Relaxed structures from a DFT study of these cases:
- H2 adsorbed on methylated amorphous SiO2 (a model of SiOCH), with 2.8 Si-CH3 and 1.4 OH per nm², carrying the product of O-H* + Ru(dmbd)(CO)3 → O-Ru(CO)3(dmbd·H)*
- the reaction Ru(CO)3(dmbd·H)* + H2 → RuH(CO)3* + dmbd·H2 on methylated amorphous SiO2 (a model of SiOCH), with 2.8 Si-CH3 and 1.4 OH per nm², carrying the product of O-H* + Ru(dmbd)(CO)3 → O-Ru(CO)3(dmbd·H)*
- the reaction Ru(CO)3(dmbd·H)* + H2 → RuH(CO)3(dmbd·H)* + H* (with that H on an atom that held the fragment) on methylated amorphous SiO2 (a model of SiOCH), with 2.8 Si-CH3 and 1.4 OH per nm², carrying the product of O-H* + Ru(dmbd)(CO)3 → O-Ru(CO)3(dmbd·H)*
- the reaction Ru(CO)3(dmbd·H)* + H2 → Ru(CO)2(dmbd·H)(H2)* + CO on methylated amorphous SiO2 (a model of SiOCH), with 2.8 Si-CH3 and 1.4 OH per nm², carrying the product of O-H* + Ru(dmbd)(CO)3 → O-Ru(CO)3(dmbd·H)*

They can include metastable forms and reference structures, such as a clean host or a free molecule. Learned potentials proposed many of the starting structures, and made any amorphous part.

A slab (C13H30O59RuSi29), relaxed in r2SCAN+rVV10 with the first 34 atoms held:
132
Lattice="12.0481 0 0 -0.1842 12.0409 0 0 0 30" pbc="T T F"
H 6.495 8.504 6
H 1.397 2.37 6.221
H 5.891 4.253 6.189
H 11.44 11.547 6.236
O 0.269 11.59 6.618
O 0.771 2.226 6.933
O 8.161 3.645 7.092
H 10.634 4.226 7.212
Si 6.606 3.958 7.436
Si 6.571 8.685 7.449
Si 0.771 0.764 7.654
O 7.192 10.182 7.744
H 2.94 4.14 7.884
Si 9.444 3.98 8.027
O 5.941 2.668 8.148
O 7.549 7.546 8.092
O 5.076 8.57 8.086
O 2.237 0.405 8.21
O 6.488 5.182 8.481
O 9.145 0.083 8.704
O 11.695 0.874 8.784
O 9.067 5.368 8.81
O 3.884 10.753 8.875
O 9.703 2.679 8.951
Si 7.654 6.183 8.968
Si 7.948 10.878 9
Si 3.326 0.06 9.346
Si 10.2 1.178 9.301
Si 4.285 9.267 9.312
O 8.806 9.659 9.647
O 2.968 8.441 9.835
O 6.863 11.426 10.101
O 5.329 9.28 10.562
O 2.308 11.819 10.685
Si 3.017 4.298 9.332
O 3.007 5.892 9.481
O 4.473 1.164 9.662
Si 5.369 2.513 9.673
O 4.386 3.745 9.991
O 1.801 3.595 10.145
O 7.301 6.462 10.515
Si 2.845 7.028 10.587
O 6.529 2.617 10.827
O 10.327 1.085 10.902
Si 9.208 9.472 11.207
O 1.402 6.808 11.299
O 10.697 10 11.446
O 11.723 3.265 11.536
O 4.128 7.04 11.593
Si 1.293 3.319 11.66
O 9.018 7.96 11.717
Si 7.102 11.463 11.715
Si 10.465 2.334 11.923
O 9.04 3.158 11.855
Si 4.966 8.408 11.922
Si 7.588 2.405 12.044
Si 7.67 7.09 11.95
Si 2.001 0.298 12.129
O 7.947 0.84 12.069
O 8.182 10.342 12.091
O 1.961 1.933 12.209
O 0.312 11.831 12.32
O 6.407 7.966 12.518
O 1.681 4.583 12.632
O 5.874 11.267 12.749
Si 1.153 6.129 12.758
Si 11.433 10.596 12.754
O 3.979 9.261 12.874
O 7.994 5.96 13.034
O 0.286 9.357 13.27
O 2.733 11.63 13.264
O 10.75 1.821 13.411
O 11.696 6.13 13.371
O 7.117 2.741 13.562
H 9.229 3.892 13.777
O 1.929 7.172 13.754
O 10.361 11.219 13.808
Si 3.354 10.295 13.96
Si 1.136 8.49 14.344
Si 5.975 11.242 14.415
Si 10.373 0.669 14.49
Si 8.496 5.788 14.575
O 9.175 4.301 14.65
H 7.071 9.1 14.676
H 8.279 10.375 14.742
O 6.271 0.716 14.949
O 8.835 0.998 14.9
Si 7.432 1.847 14.931
H 3.259 2.295 14.871
Si 11.288 6.505 14.942
O 9.697 6.838 14.945
O 2.263 9.511 14.884
C 7.271 10.106 15.048
O 4.53 10.734 14.952
H 2.547 3.884 15.058
H 1.536 2.451 15.216
C 2.518 2.865 15.445
H 6.217 5.498 15.408
O 0.052 7.879 15.382
O 11.392 0.728 15.71
C 7.091 6.07 15.725
H 6.821 7.127 15.712
H 11.461 4.191 15.761
C 11.791 5.171 16.105
H 7.219 10.087 16.14
H 1.595 0.649 16.161
H 0.829 5.158 16.215
C 7.284 2.774 16.509
H 6.444 3.466 16.492
H 4.405 4.276 16.586
H 8.189 3.325 16.753
H 7.334 5.8 16.753
C 2.854 2.844 16.912
H 11.365 5.351 17.094
C 1.645 0.721 17.244
H 7.084 2.042 17.295
C 3.663 4.028 17.35
H 3.025 4.915 17.442
Ru 11.566 0.544 17.671
C 2.46 1.846 17.735
H 1.811 11.809 17.662
C 9.613 0.132 17.913
H 4.181 3.895 18.297
O 8.359 12.007 18.261
C 11.542 2.187 18.45
O 11.524 3.232 18.922
C 2.784 1.797 19.201
C 11.811 11.923 19.365
H 3.109 0.792 19.487
H 3.561 2.496 19.498
H 1.902 2.022 19.812
O 0.041 11.487 20.387

A slab (C7H20O59RuSi29), relaxed in r2SCAN+rVV10 with the first 34 atoms held:
116
Lattice="12.0481 0 0 -0.1842 12.0409 0 0 0 30" pbc="T T F"
H 6.495 8.504 6
H 1.397 2.37 6.221
H 5.891 4.253 6.189
H 11.44 11.547 6.236
O 0.269 11.59 6.618
O 0.771 2.226 6.933
O 8.161 3.645 7.092
H 10.634 4.226 7.212
Si 6.606 3.958 7.436
Si 6.571 8.685 7.449
Si 0.771 0.764 7.654
O 7.192 10.182 7.744
H 2.94 4.14 7.884
Si 9.444 3.98 8.027
O 5.941 2.668 8.148
O 7.549 7.546 8.092
O 5.076 8.57 8.086
O 2.237 0.405 8.21
O 6.488 5.182 8.481
O 9.145 0.083 8.704
O 11.695 0.874 8.784
O 9.067 5.368 8.81
O 3.884 10.753 8.875
O 9.703 2.679 8.951
Si 7.654 6.183 8.968
Si 7.948 10.878 9
Si 3.326 0.06 9.346
Si 10.2 1.178 9.301
Si 4.285 9.267 9.312
O 8.806 9.659 9.647
O 2.968 8.441 9.835
O 6.863 11.426 10.101
O 5.329 9.28 10.562
O 2.308 11.819 10.685
Si 3.018 4.298 9.331
O 3.016 5.893 9.469
O 4.473 1.164 9.662
Si 5.369 2.513 9.672
O 4.387 3.745 9.99
O 1.805 3.601 10.151
O 7.306 6.461 10.517
Si 2.849 7.024 10.58
O 6.534 2.62 10.818
O 10.328 1.088 10.903
Si 9.206 9.476 11.208
O 1.406 6.793 11.288
O 11.726 3.268 11.535
O 10.69 10.016 11.457
O 4.133 7.034 11.586
Si 1.296 3.32 11.666
O 9.022 7.964 11.717
Si 7.098 11.464 11.715
Si 10.467 2.337 11.925
O 9.039 3.157 11.862
Si 4.969 8.402 11.919
Si 7.583 2.407 12.041
Si 7.676 7.09 11.952
Si 2.003 0.297 12.13
O 7.94 0.842 12.067
O 8.178 10.344 12.093
O 1.961 1.931 12.213
O 0.318 11.826 12.333
O 6.409 7.964 12.517
O 1.687 4.579 12.644
O 5.869 11.264 12.747
Si 1.16 6.127 12.753
Si 11.421 10.605 12.77
O 3.977 9.251 12.87
O 8.006 5.967 13.041
O 0.251 9.356 13.3
O 2.739 11.627 13.261
O 10.759 1.829 13.413
O 11.703 6.129 13.364
O 7.091 2.749 13.549
O 1.932 7.185 13.735
H 9.221 3.885 13.758
O 10.361 11.246 13.827
Si 3.356 10.288 13.953
Si 1.128 8.484 14.347
Si 5.972 11.243 14.413
Si 10.349 0.697 14.5
O 9.174 4.284 14.636
Si 8.507 5.776 14.581
H 7.072 9.106 14.693
H 8.279 10.385 14.732
O 6.248 0.72 14.94
O 8.805 1.014 14.869
Si 7.403 1.858 14.921
Si 11.308 6.475 14.945
O 2.252 9.519 14.878
O 9.718 6.809 14.967
C 7.275 10.117 15.05
O 4.529 10.722 14.95
H 6.236 5.47 15.437
O 0.075 7.844 15.397
H 11.453 4.152 15.747
C 7.105 6.058 15.733
H 6.823 7.112 15.704
O 11.312 0.855 15.773
H 0.887 5.07 16.085
C 11.843 5.118 16.066
H 7.236 10.112 16.142
H 11.153 10.446 16.244
C 7.244 2.771 16.503
H 6.329 3.362 16.538
H 8.095 3.415 16.707
H 7.361 5.812 16.764
H 11.506 5.309 17.088
Ru 11.861 11.626 17.087
H 7.178 2.018 17.292
C 1.007 10.327 17.711
O 1.729 9.505 18.043
C 0.86 1.145 18.089
C 10.775 11.043 18.419
O 1.32 1.946 18.745
O 10.043 10.687 19.226

A molecule (C6H12), relaxed in r2SCAN+rVV10:
18
C6H12
H -0.687 -0.122 -2.263
C -0.64 0.791 -1.676
C -0.214 0.586 -0.249
C -0.327 1.853 0.549
C 0.214 -0.586 0.25
C 0.358 -1.845 -0.557
C 0.609 -0.799 1.684
H -1.631 1.255 -1.706
H 0.037 1.486 -2.183
H 0.077 1.785 1.555
H 0.198 2.665 0.036
H -1.373 2.169 0.625
H 1.362 -2.261 -0.425
H 0.194 -1.714 -1.623
H -0.337 -2.612 -0.199
H 0.415 0.051 2.331
H 1.674 -1.044 1.757
H 0.071 -1.659 2.095

A slab (C13H32O59RuSi29), relaxed in r2SCAN+rVV10 with the first 34 atoms held:
134
Lattice="12.0481 0 0 -0.1842 12.0409 0 0 0 30" pbc="T T F"
H 6.495 8.504 6
H 1.397 2.37 6.221
H 5.891 4.253 6.189
H 11.44 11.547 6.235
O 0.269 11.591 6.618
O 0.771 2.226 6.933
O 8.161 3.645 7.092
H 10.633 4.226 7.212
Si 6.606 3.958 7.436
Si 6.571 8.685 7.449
Si 0.771 0.764 7.654
O 7.192 10.182 7.744
H 2.94 4.14 7.884
Si 9.444 3.98 8.027
O 5.941 2.668 8.148
O 7.549 7.546 8.092
O 5.076 8.57 8.086
O 2.237 0.405 8.21
O 6.488 5.182 8.481
O 9.145 0.083 8.704
O 11.695 0.874 8.784
O 9.067 5.368 8.81
O 3.884 10.753 8.875
O 9.703 2.679 8.951
Si 7.654 6.183 8.968
Si 7.948 10.878 9.001
Si 3.326 0.06 9.346
Si 10.2 1.178 9.301
Si 4.285 9.267 9.312
O 8.806 9.659 9.647
O 2.968 8.441 9.835
O 6.863 11.426 10.101
O 5.329 9.28 10.562
O 2.308 11.819 10.685
Si 3.016 4.296 9.329
O 3.02 5.892 9.457
O 4.473 1.163 9.662
Si 5.367 2.514 9.669
O 4.383 3.744 9.99
O 1.803 3.6 10.151
O 7.311 6.459 10.518
Si 2.852 7.019 10.569
O 6.533 2.629 10.809
O 10.32 1.086 10.903
Si 9.193 9.49 11.219
O 1.404 6.784 11.265
O 11.725 3.251 11.535
O 10.66 10.053 11.511
O 4.134 7.027 11.577
Si 1.294 3.309 11.664
O 9.022 7.971 11.72
Si 7.083 11.474 11.716
Si 10.459 2.33 11.932
O 9.034 3.161 11.863
Si 4.975 8.392 11.913
Si 7.576 2.415 12.036
Si 7.684 7.087 11.951
Si 2.001 0.292 12.13
O 7.931 0.85 12.058
O 8.15 10.343 12.101
O 1.974 1.928 12.217
O 0.31 11.845 12.343
O 6.411 7.951 12.515
O 1.678 4.573 12.641
Si 1.149 6.12 12.728
O 5.848 11.292 12.745
Si 11.41 10.638 12.817
O 3.995 9.238 12.875
O 8.018 5.961 13.036
O 2.734 11.596 13.246
O 11.685 6.137 13.322
O 0.253 9.381 13.319
O 10.739 1.838 13.423
O 7.06 2.761 13.536
O 1.919 7.174 13.714
H 9.229 3.864 13.774
O 10.409 11.279 13.929
Si 3.357 10.269 13.951
Si 1.129 8.476 14.337
Si 5.95 11.264 14.41
Si 10.334 0.756 14.57
O 9.159 4.269 14.649
Si 8.504 5.765 14.578
H 7.071 9.138 14.601
O 8.746 1.005 14.827
H 8.263 10.422 14.772
O 6.196 0.742 14.946
Si 7.366 1.867 14.908
Si 11.313 6.458 14.911
O 2.276 9.476 14.876
O 9.724 6.789 14.966
C 7.25 10.125 15.03
O 4.516 10.727 14.955
H 1.422 0.6 15.193
H 6.225 5.501 15.432
O 0.07 7.828 15.381
H 2.961 1.298 15.713
H 11.474 4.126 15.695
C 7.106 6.072 15.729
H 6.846 7.132 15.699
O 11.206 1.009 15.85
H 1.471 2.253 15.785
C 1.884 1.254 15.923
H 0.054 10.996 15.88
H 0.931 5.037 15.957
C 11.887 5.089 15.997
H 7.165 10.05 16.116
C 7.222 2.779 16.497
H 6.321 3.392 16.533
H 8.087 3.403 16.708
H 7.358 5.821 16.759
C 0.282 10.738 16.905
H 11.604 5.281 17.033
H 9.519 8.351 17.118
H 0.055 9.72 17.194
C 1.73 0.765 17.34
H 7.134 2.021 17.281
C 1.284 11.431 17.621
Ru 11.508 0.454 17.822
H 9.421 8.511 17.838
O 8.437 11.476 17.928
C 9.515 11.839 17.858
H 2.437 2.636 18.096
H 3.627 1.343 18.174
C 2.563 1.573 18.306
C 11.11 2.277 18.316
H 2.89 10.32 18.377
O 10.86 3.341 18.641
C 1.95 10.724 18.768
H 1.353 9.886 19.126
H 2.306 1.405 19.351
C 11.723 0.004 19.615
H 2.198 11.369 19.606
O 11.626 11.777 20.728

A slab (C13H32O59RuSi29), relaxed in r2SCAN+rVV10 with the first 34 atoms held:
134
Lattice="12.0481 0 0 -0.1842 12.0409 0 0 0 30" pbc="T T F"
H 6.495 8.504 6
H 1.397 2.37 6.221
H 5.891 4.253 6.189
H 11.44 11.547 6.235
O 0.269 11.591 6.618
O 0.771 2.226 6.933
O 8.161 3.645 7.092
H 10.633 4.226 7.212
Si 6.606 3.958 7.436
Si 6.571 8.685 7.449
Si 0.771 0.764 7.654
O 7.192 10.182 7.744
H 2.94 4.14 7.884
Si 9.444 3.98 8.027
O 5.941 2.668 8.148
O 7.549 7.546 8.092
O 5.076 8.57 8.086
O 2.237 0.405 8.21
O 6.488 5.182 8.481
O 9.145 0.083 8.704
O 11.695 0.874 8.784
O 9.067 5.368 8.81
O 3.884 10.753 8.875
O 9.703 2.679 8.951
Si 7.654 6.183 8.968
Si 7.948 10.878 9.001
Si 3.326 0.06 9.346
Si 10.2 1.178 9.301
Si 4.285 9.267 9.312
O 8.806 9.659 9.647
O 2.968 8.441 9.835
O 6.863 11.426 10.101
O 5.329 9.28 10.562
O 2.308 11.819 10.685
Si 3.015 4.297 9.329
O 3.019 5.893 9.459
O 4.472 1.163 9.662
Si 5.366 2.514 9.669
O 4.383 3.745 9.989
O 1.802 3.601 10.152
O 7.311 6.459 10.518
Si 2.85 7.02 10.572
O 6.531 2.63 10.81
O 10.319 1.085 10.903
Si 9.193 9.491 11.22
O 1.403 6.784 11.269
O 11.724 3.25 11.532
O 10.66 10.053 11.511
O 4.133 7.029 11.579
Si 1.292 3.31 11.664
O 9.023 7.972 11.719
Si 7.083 11.476 11.716
Si 10.457 2.331 11.929
O 9.034 3.163 11.858
Si 4.976 8.392 11.913
Si 7.577 2.418 12.036
Si 7.685 7.087 11.951
Si 2 0.293 12.129
O 7.931 0.852 12.058
O 8.15 10.344 12.101
O 1.974 1.929 12.215
O 0.307 11.849 12.34
O 6.413 7.95 12.515
O 1.671 4.572 12.644
Si 1.144 6.12 12.731
O 5.848 11.296 12.745
Si 11.412 10.639 12.816
O 4 9.242 12.875
O 8.023 5.962 13.036
O 2.729 11.596 13.248
O 11.681 6.142 13.33
O 0.263 9.385 13.314
O 10.734 1.839 13.42
O 7.065 2.765 13.537
O 1.918 7.171 13.717
H 9.236 3.866 13.775
O 10.412 11.278 13.931
Si 3.359 10.271 13.95
Si 1.131 8.477 14.334
Si 5.949 11.27 14.41
Si 10.335 0.755 14.568
O 9.168 4.272 14.649
Si 8.506 5.765 14.579
H 7.062 9.141 14.616
O 8.746 1.002 14.827
H 8.26 10.422 14.763
O 6.195 0.749 14.945
Si 7.37 1.87 14.908
Si 11.308 6.471 14.919
O 2.285 9.469 14.874
O 9.719 6.794 14.976
C 7.248 10.133 15.033
O 4.514 10.734 14.956
H 1.415 0.804 15.097
H 6.229 5.47 15.422
O 0.069 7.842 15.381
H 2.928 1.597 15.551
H 1.386 2.458 15.687
H 11.471 4.144 15.713
C 7.097 6.06 15.719
H 6.816 7.115 15.674
O 11.209 1.017 15.842
C 1.866 1.487 15.807
H 0.223 11.111 15.828
H 0.932 5.052 15.959
C 11.889 5.107 16.008
H 7.172 10.071 16.12
C 7.231 2.777 16.5
H 6.321 3.375 16.549
H 8.088 3.413 16.704
H 7.345 5.826 16.755
C 0.509 10.874 16.843
H 11.616 5.303 17.047
H 0.376 9.842 17.141
C 1.803 0.995 17.23
H 7.165 2.016 17.283
C 1.479 11.646 17.521
Ru 11.631 0.499 17.8
C 9.726 11.688 17.885
H 3.68 1.72 17.993
H 2.392 2.919 17.955
O 8.706 11.185 17.963
C 2.606 1.869 18.163
H 3.19 10.656 18.211
C 11.065 2.28 18.285
O 10.703 3.319 18.585
C 2.242 10.994 18.641
H 10.776 8.802 18.967
H 1.721 10.118 19.027
H 2.402 1.687 19.217
H 2.478 11.661 19.466
C 11.951 0.087 19.586
H 10.959 8.96 19.67
O -0.129 11.879 20.697

A slab (C13H30O59RuSi29), relaxed in r2SCAN+rVV10 with the first 34 atoms held:
132
Lattice="12.0481 0 0 -0.1842 12.0409 0 0 0 30" pbc="T T F"
H 6.495 8.504 6
H 1.397 2.37 6.221
H 5.891 4.253 6.189
H 11.44 11.547 6.236
O 0.269 11.59 6.618
O 0.771 2.226 6.933
O 8.161 3.645 7.092
H 10.634 4.226 7.212
Si 6.606 3.958 7.436
Si 6.571 8.685 7.449
Si 0.771 0.764 7.654
O 7.192 10.182 7.744
H 2.94 4.14 7.884
Si 9.444 3.98 8.027
O 5.941 2.668 8.148
O 7.549 7.546 8.092
O 5.076 8.57 8.086
O 2.237 0.405 8.21
O 6.488 5.182 8.481
O 9.145 0.083 8.704
O 11.695 0.874 8.784
O 9.067 5.368 8.81
O 3.884 10.753 8.875
O 9.703 2.679 8.951
Si 7.654 6.183 8.968
Si 7.948 10.878 9
Si 3.326 0.06 9.346
Si 10.2 1.178 9.301
Si 4.285 9.267 9.312
O 8.806 9.659 9.647
O 2.968 8.441 9.835
O 6.863 11.426 10.101
O 5.329 9.28 10.562
O 2.308 11.819 10.685
Si 3.016 4.297 9.329
O 3.019 5.893 9.459
O 4.473 1.163 9.662
Si 5.367 2.514 9.67
O 4.382 3.744 9.99
O 1.802 3.602 10.152
O 7.312 6.459 10.518
Si 2.851 7.02 10.571
O 6.531 2.628 10.813
O 10.32 1.085 10.903
Si 9.194 9.489 11.218
O 1.404 6.786 11.269
O 11.723 3.251 11.533
O 10.663 10.05 11.504
O 4.133 7.028 11.58
Si 1.292 3.311 11.665
O 9.023 7.971 11.72
Si 7.085 11.474 11.715
Si 10.458 2.33 11.93
O 9.034 3.161 11.86
Si 4.975 8.392 11.914
Si 7.577 2.415 12.037
Si 7.685 7.086 11.952
Si 2 0.295 12.129
O 7.932 0.85 12.059
O 8.152 10.343 12.1
O 1.973 1.93 12.216
O 0.308 11.847 12.338
O 6.411 7.95 12.515
O 1.67 4.574 12.644
Si 1.145 6.122 12.731
O 5.849 11.292 12.743
Si 11.413 10.636 12.81
O 3.995 9.242 12.874
O 8.022 5.962 13.037
O 2.731 11.6 13.249
O 11.681 6.146 13.327
O 0.263 9.382 13.308
O 10.737 1.835 13.42
O 7.068 2.759 13.541
O 1.918 7.173 13.719
H 9.234 3.864 13.774
O 10.407 11.271 13.92
Si 3.358 10.273 13.95
Si 1.13 8.479 14.335
Si 5.952 11.262 14.409
Si 10.34 0.746 14.563
O 9.169 4.27 14.649
Si 8.507 5.763 14.58
H 7.069 9.134 14.591
O 8.754 1 14.835
H 8.262 10.415 14.77
O 6.203 0.739 14.947
Si 7.374 1.863 14.91
Si 11.31 6.472 14.917
O 2.278 9.477 14.875
O 9.72 6.791 14.977
C 7.248 10.119 15.026
O 4.516 10.73 14.954
H 1.474 0.703 15.2
H 6.228 5.473 15.421
O 0.067 7.844 15.38
H 2.956 1.512 15.72
H 1.408 2.373 15.741
H 11.481 4.144 15.703
C 7.099 6.057 15.721
H 6.824 7.114 15.683
O 11.226 0.99 15.834
C 1.881 1.407 15.916
H 0.942 5.054 15.94
H 0.201 11.06 15.918
C 11.899 5.106 15.999
H 7.161 10.039 16.111
C 7.231 2.772 16.502
H 6.318 3.366 16.549
H 8.085 3.413 16.704
H 7.346 5.815 16.755
C 0.434 10.838 16.95
H 11.634 5.298 17.04
C 1.736 0.953 17.346
H 7.168 2.012 17.285
H 0.272 9.813 17.259
C 1.378 11.613 17.662
Ru 11.533 0.502 17.819
O 8.584 11.234 17.943
C 9.612 11.72 17.862
H 2.308 2.888 18.054
H 3.578 1.678 18.191
C 10.968 2.298 18.242
C 2.499 1.842 18.299
O 10.605 3.345 18.512
H 3.042 10.632 18.474
C 2.07 10.982 18.837
H 1.524 10.117 19.211
H 2.236 1.688 19.345
C 11.761 0.133 19.629
H 2.26 11.666 19.661
O 11.668 11.959 20.753

A slab (C12H32O58RuSi29), relaxed in r2SCAN+rVV10 with the first 34 atoms held:
132
Lattice="12.0481 0 0 -0.1842 12.0409 0 0 0 30" pbc="T T F"
H 6.495 8.504 6
H 1.397 2.37 6.221
H 5.891 4.253 6.189
H 11.44 11.547 6.236
O 0.269 11.59 6.618
O 0.771 2.226 6.933
O 8.161 3.645 7.092
H 10.634 4.226 7.212
Si 6.606 3.958 7.436
Si 6.571 8.685 7.449
Si 0.771 0.764 7.654
O 7.192 10.182 7.744
H 2.94 4.14 7.884
Si 9.444 3.98 8.027
O 5.941 2.668 8.148
O 7.549 7.546 8.092
O 5.076 8.57 8.086
O 2.237 0.405 8.21
O 6.488 5.182 8.481
O 9.145 0.083 8.704
O 11.695 0.874 8.784
O 9.067 5.368 8.81
O 3.884 10.753 8.875
O 9.703 2.679 8.951
Si 7.654 6.183 8.968
Si 7.948 10.878 9
Si 3.326 0.06 9.346
Si 10.2 1.178 9.301
Si 4.285 9.267 9.312
O 8.806 9.659 9.647
O 2.968 8.441 9.835
O 6.863 11.426 10.101
O 5.329 9.28 10.562
O 2.308 11.819 10.685
Si 3.016 4.297 9.329
O 3.02 5.893 9.462
O 4.473 1.163 9.662
Si 5.366 2.514 9.67
O 4.383 3.744 9.99
O 1.802 3.6 10.15
O 7.309 6.46 10.518
Si 2.851 7.021 10.573
O 6.532 2.627 10.81
O 10.32 1.085 10.902
Si 9.199 9.485 11.215
O 1.403 6.787 11.271
O 11.723 3.256 11.528
O 10.674 10.034 11.49
O 4.132 7.031 11.583
Si 1.292 3.312 11.662
O 9.021 7.969 11.72
Si 7.091 11.472 11.715
Si 10.46 2.332 11.926
O 9.035 3.162 11.857
Si 4.972 8.397 11.916
Si 7.579 2.416 12.035
Si 7.68 7.089 11.952
Si 1.999 0.294 12.13
O 7.932 0.85 12.061
O 8.163 10.346 12.098
O 1.967 1.929 12.214
O 0.309 11.838 12.334
O 6.41 7.956 12.518
O 1.676 4.574 12.64
Si 1.149 6.121 12.733
O 5.858 11.28 12.745
Si 11.412 10.627 12.8
O 3.987 9.248 12.871
O 8.015 5.964 13.038
O 11.686 6.138 13.333
O 0.256 9.376 13.315
O 2.728 11.609 13.26
O 10.741 1.837 13.415
O 7.072 2.763 13.538
O 1.921 7.174 13.72
H 9.234 3.866 13.771
O 10.385 11.264 13.887
Si 3.355 10.277 13.954
Si 1.13 8.477 14.339
Si 5.956 11.264 14.409
Si 10.346 0.736 14.547
O 9.167 4.27 14.645
Si 8.507 5.765 14.579
H 7.07 9.134 14.683
H 8.271 10.419 14.739
O 8.764 1.009 14.84
O 6.21 0.742 14.94
Si 7.38 1.867 14.906
Si 11.311 6.463 14.921
O 2.274 9.482 14.878
O 9.721 6.791 14.974
C 7.265 10.144 15.048
O 4.523 10.724 14.953
H 6.23 5.473 15.429
O 0.071 7.833 15.385
H 1.58 0.636 15.557
H 11.488 4.129 15.689
C 7.102 6.058 15.726
H 6.825 7.113 15.688
O 11.251 0.932 15.814
H 0.928 5.053 15.987
C 11.883 5.093 16.009
H 0.179 11.005 15.992
H 7.215 10.128 16.14
H 1.486 2.276 16.175
C 1.877 1.279 16.378
H 2.973 1.338 16.389
C 7.226 2.778 16.495
H 6.311 3.37 16.533
H 8.076 3.421 16.703
H 7.353 5.816 16.759
H 11.58 5.267 17.043
C 0.253 10.694 17.025
H 0.009 9.66 17.233
H 7.156 2.022 17.283
H 9.688 11.371 17.417
H 9.518 0.075 17.538
C 1.438 0.773 17.732
Ru 11.288 0.389 17.806
C 1.05 11.399 17.937
C 10.751 2.174 18.232
O 10.474 3.246 18.511
H 1.892 2.654 18.643
H 3.117 1.42 18.915
C 2.036 1.592 18.851
H 2.566 10.359 18.949
C 1.547 10.694 19.166
H 0.95 9.81 19.391
C 11 11.98 19.595
H 1.599 1.38 19.826
H 1.594 11.325 20.05
O 10.884 11.708 20.708

A slab (C12H32O58RuSi29), relaxed in r2SCAN+rVV10 with the first 34 atoms held:
132
Lattice="12.0481 0 0 -0.1842 12.0409 0 0 0 30" pbc="T T F"
H 6.495 8.504 6
H 1.397 2.37 6.221
H 5.891 4.253 6.189
H 11.44 11.547 6.236
O 0.269 11.59 6.618
O 0.771 2.226 6.933
O 8.161 3.645 7.092
H 10.634 4.226 7.212
Si 6.606 3.958 7.436
Si 6.571 8.685 7.449
Si 0.771 0.764 7.654
O 7.192 10.182 7.744
H 2.94 4.14 7.884
Si 9.444 3.98 8.027
O 5.941 2.668 8.148
O 7.549 7.546 8.092
O 5.076 8.57 8.086
O 2.237 0.405 8.21
O 6.488 5.182 8.481
O 9.145 0.083 8.704
O 11.695 0.874 8.784
O 9.067 5.368 8.81
O 3.884 10.753 8.875
O 9.703 2.679 8.951
Si 7.654 6.183 8.968
Si 7.948 10.878 9
Si 3.326 0.06 9.346
Si 10.2 1.178 9.301
Si 4.285 9.267 9.312
O 8.806 9.659 9.647
O 2.968 8.441 9.835
O 6.863 11.426 10.101
O 5.329 9.28 10.562
O 2.308 11.819 10.685
Si 3.017 4.297 9.33
O 3.02 5.893 9.463
O 4.473 1.163 9.661
Si 5.367 2.514 9.67
O 4.384 3.745 9.99
O 1.803 3.601 10.15
O 7.308 6.46 10.518
Si 2.851 7.022 10.574
O 6.532 2.626 10.811
O 10.32 1.085 10.902
Si 9.199 9.484 11.214
O 1.403 6.788 11.273
O 11.723 3.257 11.527
O 10.675 10.033 11.488
O 4.132 7.032 11.584
Si 1.291 3.313 11.662
O 9.021 7.969 11.719
Si 7.091 11.471 11.715
Si 10.46 2.333 11.925
O 9.035 3.162 11.855
Si 4.971 8.397 11.916
Si 7.579 2.415 12.035
Si 7.68 7.088 11.952
Si 1.999 0.295 12.13
O 7.932 0.849 12.063
O 8.164 10.345 12.097
O 1.966 1.93 12.213
O 0.309 11.838 12.333
O 6.409 7.956 12.518
O 1.674 4.575 12.641
Si 1.148 6.122 12.735
O 5.858 11.279 12.744
Si 11.412 10.627 12.798
O 3.986 9.249 12.87
O 8.016 5.964 13.038
O 11.685 6.139 13.335
O 0.255 9.377 13.315
O 2.727 11.611 13.261
O 10.743 1.839 13.414
O 7.073 2.763 13.538
O 1.92 7.175 13.722
H 9.236 3.867 13.774
O 10.381 11.265 13.882
Si 3.355 10.278 13.954
Si 1.129 8.478 14.34
Si 5.957 11.261 14.408
Si 10.35 0.736 14.544
O 9.166 4.272 14.649
Si 8.506 5.766 14.58
H 7.082 9.134 14.669
H 8.273 10.426 14.748
O 8.77 1.015 14.846
O 6.215 0.739 14.939
Si 7.382 1.868 14.907
Si 11.309 6.466 14.923
O 2.273 9.484 14.878
O 9.72 6.794 14.975
C 7.267 10.141 15.046
O 4.524 10.724 14.952
H 6.229 5.472 15.426
O 0.07 7.836 15.387
H 1.611 0.679 15.626
H 11.493 4.131 15.687
C 7.098 6.06 15.723
H 6.819 7.115 15.68
O 11.263 0.922 15.807
H 0.926 5.062 15.997
C 11.881 5.097 16.012
H 0.233 11.027 16.025
H 7.206 10.113 16.137
H 1.446 2.318 16.233
C 1.86 1.334 16.453
H 2.952 1.427 16.502
C 7.217 2.781 16.494
H 6.293 3.361 16.527
H 8.057 3.436 16.702
H 7.347 5.823 16.758
H 11.57 5.265 17.045
C 0.281 10.717 17.06
H 7.155 2.028 17.284
H 0.055 9.678 17.262
H 9.689 11.331 17.376
H 9.497 0.025 17.481
Ru 11.251 0.384 17.802
C 1.391 0.82 17.795
C 1.031 11.442 17.997
C 10.666 2.159 18.202
O 10.367 3.231 18.46
H 1.769 2.713 18.715
C 1.933 1.656 18.93
H 3.015 1.512 19.029
H 2.542 10.453 19.068
C 1.504 10.752 19.245
H 0.928 9.849 19.446
C 10.915 11.977 19.588
H 1.471 1.435 19.892
H 1.494 11.384 20.129
O 10.766 11.705 20.697
